Relaxed structures: YOI on GeSe

In the stack, the two sheets are strained by up to about 3% to share a cell.

The stack (Ge16I18O18Se16Y18), relaxed in r2SCAN+rVV10:
86
Lattice="11.8221 0 0 -3.812 11.7165 0 0 0 26.119" pbc="T T F"
Ge 0.311 2.757 6.986
Ge 6.225 2.754 7.015
Ge 3.797 5.682 6.958
Ge 9.709 5.682 7.006
Ge 1.366 8.611 7.007
Ge 7.278 8.613 6.991
Ge -1.066 11.543 7.022
Ge 4.843 11.543 7.015
Se 0.203 0.183 7.124
Se 3.684 3.105 7.098
Se 9.59 3.109 7.115
Se 1.248 6.041 7.071
Se 7.167 6.037 7.109
Se -1.176 8.97 7.144
Se 4.732 8.973 7.1
Se 6.113 0.181 7.152
Se 0.72 3.113 9.443
Se 4.19 6.024 9.411
Se 3.154 0.186 9.494
Se 9.069 0.175 9.487
Se 6.632 3.111 9.487
Ge 0.862 5.687 9.539
Se -1.7 6.034 9.475
Se 1.782 8.955 9.481
Se 7.677 8.957 9.457
Ge 3.269 2.767 9.568
Ge 9.187 2.756 9.587
Ge 6.739 5.686 9.572
Ge -1.599 8.605 9.605
Ge 4.33 8.594 9.563
Ge 1.887 11.533 9.618
Ge 7.802 11.536 9.591
I 0.328 2.112 13.136
I 4.287 2.115 13.135
I 8.207 2.113 13.138
I 0.367 6.028 13.146
I 8.265 6.029 13.13
I 0.416 9.937 13.127
I 4.355 9.943 13.131
I 8.311 9.941 13.14
I 4.321 6.029 13.152
Y 2.282 0.168 15.036
Y 6.222 0.168 15.037
Y 10.166 0.171 15.038
Y 2.325 4.072 15.04
Y 6.268 4.075 15.038
Y 10.207 4.075 15.037
Y -1.573 7.982 15.038
Y 2.369 7.985 15.038
Y 6.31 7.979 15.038
O 0.313 0.169 16.123
O 4.252 0.169 16.12
O 8.194 0.169 16.119
O 2.304 2.122 16.129
O 6.245 2.123 16.131
O 10.186 2.123 16.13
O 0.355 4.074 16.12
O 4.296 4.073 16.119
O 8.238 4.074 16.119
O -1.593 6.028 16.131
O 2.346 6.028 16.129
O 6.29 6.027 16.132
O 0.398 7.982 16.118
O 4.34 7.983 16.12
O 8.28 7.981 16.118
O -1.551 9.932 16.132
O 2.39 9.933 16.132
O 6.333 9.933 16.127
Y 0.334 2.121 17.213
Y 4.275 2.121 17.212
Y 8.215 2.121 17.212
Y 0.377 6.028 17.212
Y 4.317 6.028 17.211
Y 8.259 6.028 17.213
Y 0.419 9.933 17.213
Y 4.362 9.934 17.212
Y 8.301 9.933 17.213
I 2.283 0.169 19.116
I 6.224 0.169 19.114
I 10.163 0.169 19.115
I 2.326 4.076 19.114
I 6.266 4.075 19.114
I 10.207 4.075 19.115
I -1.573 7.98 19.115
I 2.37 7.98 19.114
I 6.309 7.981 19.114
